Relaxed structures from a DFT study of these cases:
- H2O adsorbed on a full inhibitor layer of butylphosphonic acid (bound by BuPO3H2 + OH* → PC4H10O3* + H2O; 4.5 per nm²) on hydroxylated monoclinic ZrO2(-111), with 4.5 bridging OH per nm²
- the reaction C4H10O3P* + H2O → BuPO3H2 + OH* at a full inhibitor layer of butylphosphonic acid (bound by BuPO3H2 + OH* → PC4H10O3* + H2O; 4.5 per nm²) on hydroxylated monoclinic ZrO2(-111), with 4.5 bridging OH per nm²

They can include metastable forms and reference structures, such as a clean host or a free molecule. Learned potentials proposed many of the starting structures, and made any amorphous part.

A slab (C20H57O88P5Zr36), relaxed in r2SCAN+rVV10 with the first 45 atoms held:
206
Lattice="11.9703 0 0 -4.9808 11.1149 0 0 0 32.5" pbc="T T F"
H 0.136 2.003 6.001
H 6.455 5.707 6.001
H 0.808 9.414 6
H 7.439 2.711 6.131
H 1.79 6.416 6.131
H -3.862 10.115 6.135
O -0.314 2.757 6.399
O 6.005 6.461 6.4
O 0.357 10.167 6.4
O 7.946 3.331 6.665
O 2.297 7.037 6.664
O -3.355 10.739 6.665
O 10.665 0.424 7.316
O 5.014 4.129 7.315
O -0.636 7.834 7.316
O 4.149 0.677 7.63
O 8.146 0.699 7.563
Zr 9.684 2.355 7.648
O -1.501 4.382 7.631
O 2.496 4.404 7.561
Zr 4.033 6.059 7.648
O -3.155 8.109 7.562
O 4.819 8.087 7.63
Zr -1.617 9.764 7.648
Zr 3.741 2.632 8.046
Zr -1.91 6.337 8.046
Zr 4.411 10.042 8.046
Zr 6.226 0.108 8.101
Zr 0.575 3.813 8.1
Zr 6.894 7.518 8.101
O 1.751 2.014 8.175
O 8.07 5.719 8.178
O 2.42 9.424 8.178
Zr 0.501 0.4 8.405
Zr 6.821 4.106 8.405
Zr 1.17 7.811 8.405
O 5.89 2.14 8.743
O 0.24 5.845 8.743
O 6.559 9.55 8.743
O -0.659 2.231 9.026
O 5.661 5.936 9.027
O 0.01 9.641 9.027
O 8.57 3.07 9.241
O 2.919 6.775 9.241
O -2.731 10.48 9.241
O 3.8 3.015 9.989
O -1.84 6.728 9.988
O 4.457 10.424 9.978
O 6.672 0.19 10.326
O 1.031 3.908 10.323
O 7.354 7.606 10.319
O 0.24 0.307 10.537
O 6.568 4.017 10.546
O 0.907 7.721 10.535
Zr 5.556 2.049 10.887
Zr -0.111 5.75 10.888
Zr 6.214 9.446 10.856
O -1.409 4.164 11.029
O 4.918 7.858 11.01
O 4.252 0.473 11.078
Zr -0.276 2.341 11.146
Zr 6.064 6.043 11.137
Zr 0.392 9.742 11.147
Zr 2.978 7.254 11.246
Zr -2.682 10.965 11.243
Zr 8.624 3.522 11.255
O 9.752 1.708 11.387
O 4.101 5.458 11.423
O -1.556 9.163 11.417
Zr 8.428 0.148 11.596
Zr 2.802 3.87 11.587
Zr -2.833 7.563 11.597
O 1.795 1.875 11.843
O 8.137 5.576 11.842
O 2.416 9.266 11.861
O 7.314 1.977 12.124
O 1.678 5.708 12.105
O -3.974 9.399 12.087
O 5.1 10.189 12.422
O 4.556 2.988 12.451
O -1.104 6.626 12.484
O -0.19 2.845 13.169
O 6.154 6.483 13.175
O 0.399 10.097 13.244
O 8.948 3.664 13.398
O 2.662 0.033 13.471
O 3.352 7.452 13.49
O 2.466 3.724 13.713
O -3.178 7.512 13.7
O 3.067 11.068 13.718
O 0.139 0.172 13.792
Zr 1.42 1.757 13.937
Zr 7.924 5.439 13.956
Zr 2.139 9.148 13.978
O 0.882 7.562 14.199
Zr 2.011 5.737 14.302
Zr -3.664 9.532 14.258
O 5.623 1.463 14.438
Zr 7.693 2.047 14.423
O 6.579 3.885 14.36
Zr 5.204 10.754 14.387
O 9.781 1.574 14.467
Zr 4.592 3.355 14.474
Zr -1.113 7.071 14.552
Zr -1.384 3.573 14.736
O 0.148 5.049 14.651
Zr 5.075 7.226 14.714
O 6.436 8.901 14.671
O 4.107 5.38 14.833
Zr -0.672 10.974 14.754
O -2.307 5.47 15.018
O -1.666 9.118 15.032
O 3.165 1.786 15.249
O 3.92 9.083 15.345
O 7.017 6.36 15.645
O 0.216 2.087 15.802
O 1.327 9.911 15.822
O 8.803 3.252 16.012
H 2.852 2.115 16.14
O -3.63 10.946 16.096
H 3.93 9.161 16.308
O 10.822 0.001 16.435
O 7.418 1.013 16.357
O 1.99 6.25 16.393
P 0.189 0.715 16.606
O -0.497 6.921 16.635
H 8.818 2.605 16.726
O 4.883 3.497 16.766
P 1.408 11.104 16.818
O 4.895 0.388 16.86
O 5.2 7.157 16.967
P 6.565 6.489 17.109
P 0.716 6.244 17.241
H 6 4.404 17.305
O 2.472 3.134 17.386
H 1.151 4.136 17.497
O 0.366 4.745 17.615
H 7.926 8.369 17.615
O 6.577 5.094 17.784
P 3.878 3.304 17.918
H 8.668 6.822 18.037
H 4.517 1.3 18.088
C 7.737 7.398 18.084
H 3.981 10.733 18.125
C 0.359 1.12 18.352
H 0.634 2.172 18.414
H 1.167 8.151 18.474
C 1.843 10.755 18.517
H 2.349 0.362 18.64
H 3.777 5.557 18.634
O 4.327 2.035 18.747
H 11.326 1.015 18.78
C 1.055 7.106 18.775
H 3.355 9.23 18.8
C 3.27 10.323 18.851
H 6.635 0.623 18.97
H 1.097 10.088 18.954
C 1.377 0.292 19.134
C 3.98 4.607 19.14
H -3.882 10.347 19.12
H 2.019 6.779 19.167
H -1.027 6.891 19.279
H 5.017 4.644 19.478
C 7.239 7.555 19.527
H 6.546 8.397 19.567
H 6.666 6.671 19.829
C -0.07 6.956 19.805
H 2.007 4.438 20.022
H -2.93 8.544 20.149
H 5.755 10.338 20.133
H 8.74 0.788 20.214
H -0.397 9.028 20.245
C 3.056 4.356 20.331
H 0.055 6.007 20.337
C 3.645 10.814 20.252
H 1.565 1.885 20.547
C 8.375 7.757 20.518
C 1.494 0.793 20.571
H -2.994 6.842 20.551
H 3.196 3.329 20.68
H 3.622 0.502 20.801
C -0.141 8.115 20.796
C 4.906 10.174 20.802
H 1.993 8.503 20.946
H 4.779 9.094 20.914
H 2.811 10.622 20.934
H 0.57 0.563 21.115
H 3.181 6.339 21.17
C 2.697 0.23 21.315
H -2.326 10.256 21.38
C 3.333 5.303 21.492
H -0.973 7.942 21.484
C 1.132 8.337 21.597
H 4.391 5.224 21.768
H 5.17 10.582 21.78
C 7.874 8.103 21.912
H 7.342 9.057 21.911
H 1.355 7.472 22.224
H 1.04 9.208 22.25
H 2.751 0.617 22.335
H 7.183 7.34 22.279
H 1.4 5.058 22.445
H -3.276 8.181 22.629
C 2.461 4.992 22.7
H 2.647 3.976 23.058
H 2.65 5.678 23.527

A slab (C20H57O88P5Zr36), relaxed in r2SCAN+rVV10 with the first 45 atoms held:
206
Lattice="11.9703 0 0 -4.9808 11.1149 0 0 0 32.5" pbc="T T F"
H 0.136 2.003 6.001
H 6.455 5.707 6.001
H 0.808 9.414 6
H 7.439 2.71 6.131
H 1.79 6.416 6.131
H -3.862 10.115 6.135
O -0.314 2.757 6.399
O 6.005 6.461 6.4
O 0.357 10.167 6.4
O 7.946 3.331 6.665
O 2.297 7.037 6.664
O -3.355 10.739 6.665
O 10.665 0.424 7.316
O 5.014 4.129 7.315
O -0.636 7.834 7.316
O 4.15 0.677 7.63
O 8.146 0.699 7.563
Zr 9.684 2.355 7.648
O -1.501 4.382 7.631
O 2.496 4.404 7.561
Zr 4.033 6.059 7.648
O -3.154 8.109 7.562
O 4.819 8.087 7.63
Zr -1.617 9.764 7.648
Zr 3.741 2.632 8.046
Zr -1.91 6.337 8.046
Zr 4.411 10.042 8.046
Zr 6.226 0.108 8.101
Zr 0.575 3.813 8.1
Zr 6.894 7.518 8.101
O 1.75 2.014 8.175
O 8.07 5.719 8.178
O 2.42 9.424 8.178
Zr 0.501 0.4 8.405
Zr 6.821 4.106 8.405
Zr 1.17 7.811 8.405
O 5.89 2.14 8.743
O 0.24 5.845 8.743
O 6.559 9.55 8.743
O -0.659 2.231 9.026
O 5.661 5.936 9.027
O 0.01 9.641 9.027
O 8.57 3.07 9.241
O 2.919 6.775 9.241
O -2.731 10.48 9.241
O 3.8 3.011 9.991
O -1.838 6.731 9.987
O 4.454 10.424 9.98
O 6.673 0.19 10.327
O 1.033 3.908 10.323
O 7.35 7.609 10.317
O 0.24 0.307 10.537
O 6.566 4.015 10.546
O 0.907 7.721 10.536
Zr 5.562 2.048 10.889
Zr -0.112 5.747 10.889
Zr 6.209 9.45 10.856
O -1.408 4.162 11.021
O 4.917 7.859 11.018
O 4.254 0.474 11.084
Zr -0.276 2.34 11.146
Zr 6.06 6.043 11.132
Zr 0.394 9.742 11.149
Zr 2.975 7.254 11.246
Zr -2.681 10.966 11.242
Zr 8.623 3.517 11.257
O 9.753 1.706 11.386
O 4.097 5.459 11.415
O -1.555 9.162 11.418
Zr 8.425 0.151 11.604
Zr 2.803 3.87 11.587
Zr -2.834 7.565 11.59
O 1.797 1.874 11.841
O 8.133 5.579 11.828
O 2.415 9.265 11.867
O 7.313 1.975 12.132
O 1.676 5.707 12.106
O -3.975 9.399 12.085
O 5.098 10.194 12.424
O 4.571 3.004 12.454
O -1.113 6.616 12.486
O -0.19 2.841 13.166
O 6.144 6.453 13.178
O 0.397 10.093 13.247
O 8.957 3.679 13.382
O 2.656 0.029 13.471
O 3.35 7.446 13.496
O 2.466 3.722 13.71
O -3.183 7.504 13.691
O 3.067 11.061 13.733
O 0.132 0.17 13.792
Zr 1.416 1.756 13.936
Zr 7.931 5.44 13.935
Zr 2.134 9.142 13.986
O 0.876 7.555 14.193
Zr 2.009 5.732 14.302
Zr -3.671 9.528 14.253
O 5.614 1.458 14.435
O 6.606 3.878 14.438
Zr 5.199 10.753 14.391
O 9.769 1.584 14.473
Zr 7.7 2.035 14.477
Zr 4.599 3.345 14.472
Zr -1.117 7.066 14.552
Zr -1.387 3.574 14.743
O 0.14 5.052 14.652
Zr 5.072 7.215 14.718
O 6.424 8.895 14.656
O 4.108 5.371 14.837
Zr -0.68 10.969 14.752
O -1.675 9.108 15.023
O -2.322 5.47 15.054
O 3.165 1.791 15.248
O 3.917 9.072 15.356
O 7.048 6.392 15.631
O 0.223 2.081 15.794
O 1.303 9.883 15.83
O 8.89 3.163 16.042
H 2.848 2.117 16.136
O -3.624 10.942 16.091
H 3.917 9.171 16.316
O 7.374 0.991 16.358
O 1.99 6.255 16.391
O 5.852 11.098 16.423
P 0.191 0.71 16.599
H 8.479 3.86 16.566
O -0.497 6.927 16.637
O 4.888 3.488 16.776
P 1.379 11.079 16.824
O 4.862 0.358 16.865
O 5.207 7.093 16.98
P 6.586 6.456 17.094
P 0.718 6.253 17.242
H 5.982 4.359 17.264
O 2.472 3.151 17.389
H 1.15 4.145 17.506
O 0.366 4.756 17.622
O 6.644 5.023 17.7
H 7.913 8.339 17.656
P 3.877 3.299 17.926
H 8.684 6.801 18.045
H 4.49 1.283 18.087
C 7.739 7.355 18.103
H 3.955 10.738 18.093
C 0.356 1.118 18.344
H 0.646 2.166 18.401
H 1.186 8.159 18.471
C 1.827 10.739 18.522
H 2.331 0.322 18.638
H 3.803 5.552 18.636
O 4.308 2.02 18.748
H 11.318 1.033 18.762
C 1.06 7.117 18.773
H 3.354 9.225 18.777
C 3.263 10.318 18.831
H 6.625 0.611 18.971
H 1.091 10.072 18.974
C 1.358 0.281 19.134
C 4.008 4.603 19.143
H -3.923 10.341 19.139
H 2.02 6.78 19.17
H -1.025 6.923 19.267
H 5.052 4.633 19.465
C 7.239 7.471 19.547
H 6.51 8.282 19.599
H 6.706 6.559 19.839
C -0.071 6.98 19.798
H 2.047 4.435 20.049
H 5.764 10.302 20.073
H 8.769 0.782 20.177
H -2.96 8.517 20.162
H -0.389 9.055 20.236
C 3.663 10.81 20.223
C 3.1 4.366 20.349
H 0.042 6.031 20.332
H 1.593 1.89 20.519
C 8.37 7.712 20.536
C 1.489 0.802 20.563
H -2.97 6.817 20.571
H 3.251 3.346 20.715
H 3.607 0.453 20.802
C -0.138 8.141 20.787
C 4.924 10.157 20.757
H 1.998 8.521 20.939
H 4.782 9.079 20.881
H 2.838 10.629 20.919
H 0.558 0.609 21.109
H 3.215 6.365 21.15
C 2.674 0.216 21.318
H -2.38 10.245 21.401
C 3.381 5.337 21.489
H -0.971 7.973 21.475
C 1.136 8.356 21.589
H 5.21 10.568 21.728
H 4.442 5.273 21.755
C 7.864 8.05 21.93
H 7.305 8.989 21.925
H 1.356 7.489 22.214
H 1.047 9.226 22.244
H 2.738 0.618 22.332
H 7.197 7.269 22.304
H 1.462 5.092 22.471
H -3.286 8.156 22.642
C 2.526 5.041 22.714
H 2.727 4.034 23.089
H 2.72 5.745 23.524
